Relaxed structures from a DFT study of In on Si's site at the 90° Shockley partial in Si (Fd-3m)

They can include metastable forms and reference structures, such as a clean host or a free molecule. Learned potentials proposed many of the starting structures, and made any amorphous part.

The defect in the dipole's cell (InSi575, charge -1), relaxed in r2SCAN:
576
Lattice="18.8433 -18.9121 -0.0004 21.0148 18.9121 -0.0003 0 0 15.3992" pbc="T T T"
Si 23.084 -12.989 0.045
Si 18.667 -12.205 0.042
Si 25.256 -12.156 0.035
Si 11.95 -9.822 0.035
Si 14.18 -9.026 0.001
Si 9.704 -5.784 0.049
Si 30.714 5.935 0.047
Si 26.256 9.058 0
Si 28.494 9.865 0.034
Si 15.17 12.169 0.036
Si 21.754 12.21 0.042
Si 17.345 12.995 0.046
Si 21.011 -16.15 0.106
Si 16.552 -15.354 0.097
Si 16.452 -12.993 0.051
Si 7.472 -6.65 0.054
Si 9.694 -3.369 0.069
Si 31.778 -2.866 0.129
Si 5.065 -2.744 0.112
Si 35.355 2.753 0.114
Si 8.648 2.899 0.128
In 30.699 3.351 0.09
Si 4.342 3.57 0.104
Si 32.952 6.706 0.054
Si 23.969 13 0.051
Si 17.247 15.345 0.104
Si 23.87 15.359 0.097
Si 19.42 16.161 0.107
Si 37.944 -0.393 0.2
Si 2.481 0.404 0.199
Si 4.738 -0.389 0.265
Si 35.685 0.395 0.266
Si 31.353 -0.578 0.539
Si 9.089 0.621 0.534
Si 29.067 -0.603 1.409
Si 11.359 0.63 1.422
Si 15.742 -0.394 1.687
Si 18.004 0.395 1.748
Si 24.666 0.403 1.689
Si 26.372 -5.921 1.839
Si 26.436 -3.582 1.797
Si 13.148 -3.47 1.823
Si 19.897 -3.541 1.823
Si 28.652 -2.887 1.779
Si 15.448 -2.739 1.816
Si 22.132 -2.737 1.812
Si 22.408 -0.387 1.75
Si 18.281 2.744 1.811
Si 24.939 2.753 1.834
Si 11.775 2.911 1.781
Si 20.516 3.549 1.823
Si 27.226 3.471 1.821
Si 13.989 3.597 1.798
Si 14.053 5.935 1.839
Si 15.295 -9.837 1.93
Si 21.947 -9.843 1.916
Si 28.521 -9.796 1.861
Si 17.525 -9.054 1.918
Si 24.143 -9.036 1.905
Si 30.739 -6.786 1.856
Si 17.559 -6.69 1.874
Si 24.165 -6.692 1.862
Si 19.791 -5.9 1.864
Si 13.085 -5.849 1.879
Si 20.63 5.908 1.864
Si 27.343 5.859 1.872
Si 16.259 6.703 1.862
Si 22.864 6.699 1.873
Si 9.686 6.801 1.857
Si 16.282 9.047 1.905
Si 22.899 9.063 1.918
Si 11.905 9.81 1.862
Si 25.131 9.848 1.93
Si 18.479 9.851 1.917
Si 17.699 -16.141 2.03
Si 19.895 -15.348 2.022
Si 13.087 -13.019 1.98
Si 19.786 -12.992 1.973
Si 15.313 -12.21 1.97
Si 21.984 -12.197 1.963
Si 10.812 -9.018 1.961
Si 10.826 -6.615 1.963
Si 32.917 -5.978 1.966
Si 6.316 -5.88 1.985
Si 32.858 -3.647 2.039
Si 6.242 -3.509 2.024
Si 34.997 -2.775 2.043
Si 8.464 -2.646 2.031
Si 5.44 2.771 2.039
Si 7.568 3.663 2.04
Si 7.508 5.994 1.966
Si 29.592 6.675 1.965
Si 29.596 9.063 1.981
Si 18.443 12.204 1.966
Si 25.106 12.219 1.97
Si 20.64 13.002 1.974
Si 20.534 15.358 2.024
Si 22.731 16.153 2.03
Si 1.411 -0.398 2.118
Si 39.017 0.41 2.119
Si 32.051 2.6 2.146
Si 34.217 3.516 2.057
Si 34.638 -0.436 2.223
Si 5.805 0.424 2.213
Si 8.085 -0.309 2.393
Si 32.37 0.281 2.434
Si 12.372 -0.303 3.417
Si 28.054 0.319 3.409
Si 25.757 -0.392 3.584
Si 14.666 0.406 3.587
Si 29.648 -3.749 3.73
Si 16.549 -3.539 3.747
Si 23.204 -3.527 3.739
Si 18.81 -2.751 3.744
Si 25.427 -2.736 3.713
Si 12.023 -2.643 3.74
Si 19.078 -0.4 3.681
Si 21.331 0.407 3.681
Si 14.994 2.749 3.715
Si 28.407 2.661 3.723
Si 17.216 3.539 3.74
Si 10.773 3.76 3.731
Si 18.64 -9.839 3.847
Si 25.226 -9.823 3.834
Si 20.854 -9.046 3.836
Si 27.422 -9.048 3.788
Si 14.197 -6.667 3.808
Si 20.886 -6.688 3.793
Si 27.425 -6.729 3.768
Si 29.644 -6.053 3.769
Si 16.451 -5.901 3.794
Si 23.1 -5.884 3.782
Si 21.59 2.759 3.751
Si 23.843 3.548 3.757
Si 17.323 5.895 3.782
Si 23.969 5.911 3.794
Si 10.78 6.065 3.77
Si 12.999 6.741 3.768
Si 19.538 6.698 3.793
Si 26.228 6.674 3.801
Si 13.002 9.061 3.788
Si 19.572 9.056 3.837
Si 15.199 9.835 3.834
Si 21.787 9.85 3.848
Si 16.46 -12.986 3.901
Si 23.084 -12.99 3.894
Si 18.673 -12.198 3.892
Si 25.256 -12.156 3.885
Si 11.928 -9.848 3.883
Si 14.167 -9.048 3.85
Si 7.468 -6.638 3.912
Si 9.704 -5.782 3.9
Si 9.694 -3.367 3.92
Si 30.754 3.371 3.941
Si 30.72 5.794 3.886
Si 32.95 6.664 3.902
Si 26.255 9.058 3.851
Si 28.486 9.883 3.895
Si 15.17 12.168 3.885
Si 21.754 12.211 3.892
Si 17.345 12.996 3.898
Si 23.969 13 3.901
Si 23.87 15.36 3.947
Si 21.011 -16.15 3.956
Si 16.585 -15.345 3.961
Si 31.779 -2.906 3.988
Si 5.065 -2.744 3.962
Si 2.482 0.405 4.049
Si 35.4 2.764 3.976
Si 8.649 2.899 3.977
Si 4.343 3.57 3.953
Si 17.247 15.346 3.959
Si 19.421 16.16 3.959
Si 4.739 -0.389 4.114
Si 37.953 -0.394 4.054
Si 35.7 0.402 4.118
Si 31.34 -0.635 4.402
Si 9.089 0.621 4.383
Si 29.062 -0.619 5.266
Si 11.358 0.63 5.271
Si 15.74 -0.396 5.537
Si 24.68 0.406 5.534
Si 26.433 -3.585 5.647
Si 28.647 -2.9 5.63
Si 22.416 -0.384 5.597
Si 18.001 0.394 5.599
Si 11.773 2.911 5.631
Si 13.987 3.597 5.647
Si 28.521 -9.796 5.711
Si 30.74 -6.787 5.706
Si 17.559 -6.691 5.723
Si 24.165 -6.691 5.711
Si 13.083 -5.854 5.729
Si 19.792 -5.899 5.713
Si 26.371 -5.922 5.688
Si 13.146 -3.473 5.672
Si 19.901 -3.54 5.672
Si 15.446 -2.741 5.666
Si 22.137 -2.734 5.66
Si 18.275 2.744 5.664
Si 24.973 2.752 5.662
Si 20.508 3.55 5.678
Si 27.28 3.48 5.661
Si 14.052 5.935 5.688
Si 20.629 5.909 5.714
Si 27.341 5.862 5.724
Si 16.258 6.703 5.711
Si 22.863 6.701 5.724
Si 9.687 6.801 5.707
Si 11.905 9.809 5.712
Si 13.092 -13.019 5.833
Si 19.79 -12.99 5.823
Si 15.319 -12.21 5.82
Si 21.986 -12.195 5.813
Si 15.294 -9.839 5.78
Si 21.949 -9.841 5.766
Si 17.525 -9.054 5.767
Si 10.813 -9.025 5.81
Si 24.144 -9.035 5.754
Si 10.825 -6.62 5.811
Si 32.921 -5.989 5.82
Si 6.313 -5.874 5.84
Si 7.509 5.995 5.816
Si 29.601 6.627 5.803
Si 16.282 9.046 5.754
Si 29.607 9.036 5.808
Si 22.897 9.064 5.768
Si 25.129 9.847 5.78
Si 18.478 9.852 5.767
Si 18.442 12.205 5.816
Si 25.105 12.22 5.821
Si 20.639 13.003 5.824
Si 17.716 -16.14 5.889
Si 19.908 -15.345 5.878
Si 32.862 -3.66 5.897
Si 6.241 -3.505 5.877
Si 34.988 -2.759 5.891
Si 8.464 -2.645 5.881
Si 31.955 2.662 5.897
Si 5.444 2.772 5.887
Si 34.185 3.519 5.873
Si 7.571 3.664 5.889
Si 20.534 15.359 5.875
Si 22.731 16.153 5.881
Si 1.415 -0.398 5.97
Si 39.024 0.41 5.971
Si 34.623 -0.41 6.064
Si 5.807 0.425 6.063
Si 8.086 -0.308 6.243
Si 32.339 0.32 6.25
Si 12.37 -0.304 7.266
Si 28.053 0.314 7.265
Si 25.756 -0.393 7.436
Si 14.663 0.405 7.436
Si 19.081 -0.399 7.528
Si 21.337 0.408 7.528
Si 27.424 -9.047 7.638
Si 20.885 -6.688 7.643
Si 27.427 -6.727 7.618
Si 29.646 -6.051 7.62
Si 16.451 -5.902 7.643
Si 23.1 -5.884 7.631
Si 29.651 -3.746 7.581
Si 16.55 -3.539 7.596
Si 23.204 -3.527 7.589
Si 18.812 -2.75 7.592
Si 25.427 -2.737 7.564
Si 12.022 -2.646 7.589
Si 14.989 2.749 7.565
Si 28.4 2.658 7.585
Si 21.606 2.76 7.592
Si 17.208 3.54 7.589
Si 23.871 3.546 7.594
Si 10.773 3.76 7.582
Si 17.321 5.896 7.632
Si 23.972 5.91 7.642
Si 10.78 6.064 7.62
Si 12.999 6.74 7.618
Si 19.536 6.699 7.643
Si 13.003 9.06 7.639
Si 23.087 -12.988 7.744
Si 18.673 -12.2 7.741
Si 25.258 -12.155 7.735
Si 11.928 -9.85 7.734
Si 18.639 -9.84 7.697
Si 25.228 -9.821 7.684
Si 14.167 -9.049 7.701
Si 20.853 -9.046 7.685
Si 14.196 -6.668 7.658
Si 9.704 -5.786 7.748
Si 30.717 5.797 7.747
Si 26.229 6.674 7.656
Si 19.57 9.056 7.686
Si 26.255 9.056 7.7
Si 15.201 9.831 7.686
Si 21.785 9.852 7.697
Si 28.495 9.858 7.734
Si 15.172 12.163 7.739
Si 21.753 12.212 7.742
Si 17.343 13.001 7.746
Si 21.024 -16.148 7.806
Si 16.562 -15.349 7.797
Si 16.458 -12.988 7.751
Si 7.472 -6.653 7.754
Si 9.693 -3.37 7.769
Si 31.778 -2.888 7.83
Si 5.064 -2.739 7.812
Si 35.363 2.76 7.813
Si 8.648 2.9 7.828
Si 30.733 3.38 7.771
Si 4.353 3.572 7.803
Si 32.95 6.662 7.754
Si 23.968 13 7.751
Si 17.241 15.354 7.806
Si 23.87 15.36 7.797
Si 19.418 16.163 7.808
Si 37.947 -0.391 7.9
Si 2.486 0.406 7.9
Si 4.741 -0.386 7.965
Si 35.689 0.403 7.967
Si 31.341 -0.609 8.241
Si 9.089 0.622 8.233
Si 29.066 -0.617 9.122
Si 11.358 0.63 9.122
Si 15.739 -0.396 9.385
Si 22.414 -0.385 9.446
Si 18.001 0.394 9.445
Si 24.678 0.406 9.386
Si 26.371 -5.922 9.538
Si 26.434 -3.584 9.498
Si 13.146 -3.473 9.521
Si 19.9 -3.54 9.521
Si 28.649 -2.899 9.481
Si 15.446 -2.741 9.514
Si 22.136 -2.734 9.51
Si 18.275 2.744 9.506
Si 24.972 2.752 9.515
Si 11.773 2.911 9.482
Si 20.508 3.55 9.515
Si 27.279 3.479 9.525
Si 13.987 3.597 9.499
Si 14.052 5.935 9.539
Si 15.294 -9.839 9.631
Si 21.949 -9.841 9.615
Si 28.521 -9.796 9.561
Si 17.525 -9.054 9.617
Si 24.144 -9.035 9.604
Si 30.739 -6.788 9.557
Si 17.559 -6.691 9.573
Si 24.166 -6.691 9.561
Si 13.083 -5.854 9.578
Si 19.792 -5.899 9.563
Si 20.629 5.909 9.561
Si 27.341 5.862 9.58
Si 16.258 6.703 9.563
Si 22.863 6.701 9.571
Si 9.687 6.8 9.557
Si 16.282 9.046 9.607
Si 22.897 9.064 9.615
Si 11.905 9.809 9.561
Si 25.129 9.848 9.628
Si 18.478 9.852 9.616
Si 17.716 -16.14 9.721
Si 19.908 -15.346 9.717
Si 13.091 -13.018 9.686
Si 19.79 -12.99 9.672
Si 15.319 -12.21 9.67
Si 21.986 -12.195 9.663
Si 10.813 -9.025 9.661
Si 10.825 -6.62 9.661
Si 32.919 -5.984 9.667
Si 6.314 -5.875 9.679
Si 32.857 -3.653 9.741
Si 6.242 -3.506 9.721
Si 34.986 -2.757 9.742
Si 8.464 -2.645 9.73
Si 31.956 2.661 9.713
Si 5.444 2.772 9.741
Si 34.185 3.52 9.726
Si 7.571 3.664 9.742
Si 7.509 5.995 9.666
Si 29.601 6.628 9.666
Si 29.607 9.036 9.661
Si 18.442 12.205 9.663
Si 25.105 12.22 9.669
Si 20.639 13.003 9.673
Si 20.534 15.359 9.723
Si 22.731 16.153 9.729
Si 1.414 -0.398 9.816
Si 39.023 0.411 9.816
Si 34.621 -0.408 9.917
Si 5.807 0.426 9.914
Si 8.086 -0.308 10.093
Si 32.337 0.323 10.101
Si 12.372 -0.303 11.116
Si 28.05 0.314 11.118
Si 25.753 -0.395 11.287
Si 14.666 0.406 11.286
Si 29.647 -3.753 11.432
Si 16.549 -3.539 11.445
Si 23.203 -3.528 11.439
Si 18.81 -2.751 11.441
Si 25.425 -2.738 11.415
Si 12.023 -2.644 11.438
Si 19.076 -0.4 11.376
Si 21.33 0.407 11.375
Si 14.994 2.749 11.415
Si 28.402 2.656 11.446
Si 21.589 2.76 11.433
Si 17.216 3.539 11.438
Si 23.841 3.549 11.431
Si 10.773 3.76 11.433
Si 18.64 -9.839 11.547
Si 25.226 -9.824 11.534
Si 20.854 -9.046 11.535
Si 27.422 -9.049 11.488
Si 14.196 -6.667 11.508
Si 20.885 -6.688 11.492
Si 27.424 -6.731 11.468
Si 29.643 -6.056 11.469
Si 16.45 -5.901 11.493
Si 23.099 -5.885 11.481
Si 17.323 5.895 11.482
Si 23.969 5.911 11.49
Si 10.78 6.065 11.471
Si 12.999 6.741 11.469
Si 19.538 6.698 11.492
Si 26.227 6.675 11.51
Si 13.002 9.061 11.489
Si 19.572 9.056 11.535
Si 26.254 9.059 11.548
Si 15.199 9.835 11.536
Si 21.787 9.851 11.547
Si 16.585 -15.346 11.633
Si 16.46 -12.986 11.601
Si 23.084 -12.99 11.595
Si 18.673 -12.199 11.591
Si 25.256 -12.157 11.585
Si 11.928 -9.849 11.586
Si 14.167 -9.048 11.551
Si 7.469 -6.639 11.596
Si 9.704 -5.782 11.597
Si 9.694 -3.367 11.618
Si 30.75 3.369 11.598
Si 30.719 5.794 11.608
Si 32.949 6.663 11.607
Si 28.487 9.882 11.573
Si 15.169 12.169 11.588
Si 21.754 12.211 11.591
Si 17.344 12.998 11.594
Si 23.969 13 11.6
Si 23.87 15.36 11.646
Si 21.011 -16.15 11.656
Si 31.772 -2.894 11.676
Si 5.065 -2.744 11.661
Si 37.95 -0.393 11.746
Si 2.482 0.405 11.749
Si 35.399 2.766 11.652
Si 8.649 2.899 11.679
Si 4.343 3.57 11.654
Si 17.246 15.348 11.651
Si 19.42 16.161 11.656
Si 4.738 -0.389 11.814
Si 35.697 0.405 11.814
Si 31.335 -0.619 12.09
Si 9.09 0.621 12.084
Si 29.054 -0.619 12.979
Si 11.359 0.63 12.972
Si 15.742 -0.394 13.235
Si 24.664 0.403 13.233
Si 26.43 -3.588 13.349
Si 28.646 -2.902 13.33
Si 22.406 -0.387 13.293
Si 18.003 0.395 13.297
Si 24.936 2.754 13.341
Si 11.775 2.911 13.331
Si 13.989 3.597 13.348
Si 28.521 -9.796 13.411
Si 30.739 -6.785 13.408
Si 17.559 -6.69 13.423
Si 24.163 -6.694 13.411
Si 19.791 -5.9 13.412
Si 26.369 -5.925 13.388
Si 13.085 -5.849 13.428
Si 13.148 -3.47 13.371
Si 19.897 -3.541 13.37
Si 15.448 -2.739 13.364
Si 22.132 -2.736 13.359
Si 18.281 2.744 13.359
Si 20.516 3.549 13.37
Si 27.22 3.475 13.355
Si 14.053 5.935 13.389
Si 20.63 5.908 13.412
Si 27.342 5.861 13.429
Si 16.259 6.703 13.412
Si 22.863 6.699 13.422
Si 9.686 6.801 13.407
Si 11.905 9.811 13.412
Si 13.088 -13.018 13.54
Si 19.786 -12.993 13.523
Si 15.314 -12.209 13.52
Si 21.983 -12.197 13.513
Si 15.295 -9.836 13.481
Si 21.946 -9.844 13.465
Si 17.525 -9.053 13.466
Si 10.813 -9.018 13.51
Si 24.142 -9.037 13.454
Si 10.827 -6.616 13.51
Si 32.917 -5.977 13.518
Si 6.316 -5.88 13.533
Si 32.046 2.614 13.465
Si 34.212 3.517 13.546
Si 7.508 5.994 13.516
Si 29.593 6.673 13.505
Si 16.282 9.047 13.455
Si 22.899 9.063 13.466
Si 29.598 9.061 13.49
Si 25.131 9.848 13.479
Si 18.479 9.851 13.466
Si 18.443 12.205 13.513
Si 25.106 12.22 13.519
Si 20.64 13.003 13.523
Si 17.7 -16.141 13.579
Si 19.895 -15.349 13.573
Si 32.858 -3.645 13.593
Si 6.242 -3.509 13.573
Si 34.996 -2.77 13.587
Si 8.464 -2.646 13.58
Si 5.44 2.771 13.589
Si 7.568 3.663 13.591
Si 20.534 15.358 13.573
Si 22.731 16.153 13.579
Si 1.41 -0.398 13.667
Si 39.017 0.41 13.667
Si 34.635 -0.429 13.757
Si 5.805 0.424 13.763
Si 8.085 -0.309 13.943
Si 32.371 0.313 13.922
Si 12.373 -0.303 14.966
Si 27.981 0.279 14.966
Si 25.715 -0.431 15.136
Si 14.666 0.406 15.136
Si 19.081 -0.397 15.228
Si 21.336 0.409 15.228
Si 27.423 -9.046 15.338
Si 20.878 -6.696 15.343
Si 27.428 -6.726 15.318
Si 29.646 -6.045 15.32
Si 16.457 -5.892 15.343
Si 23.091 -5.896 15.331
Si 29.656 -3.74 15.282
Si 16.554 -3.532 15.296
Si 23.187 -3.544 15.289
Si 25.402 -2.762 15.265
Si 18.814 -2.747 15.292
Si 12.023 -2.644 15.289
Si 28.235 2.598 15.27
Si 14.995 2.75 15.264
Si 21.603 2.761 15.292
Si 17.217 3.539 15.289
Si 23.862 3.546 15.294
Si 10.773 3.76 15.282
Si 17.324 5.895 15.331
Si 23.97 5.91 15.342
Si 10.78 6.064 15.32
Si 12.999 6.741 15.318
Si 19.539 6.698 15.342
Si 13.003 9.061 15.339
Si 18.635 -9.844 15.397
Si 25.227 -9.822 15.384
Si 20.849 -9.052 15.385
Si 14.206 -6.652 15.357
Si 26.226 6.676 15.356
Si 19.572 9.056 15.386
Si 15.199 9.835 15.385
Si 21.787 9.85 15.397
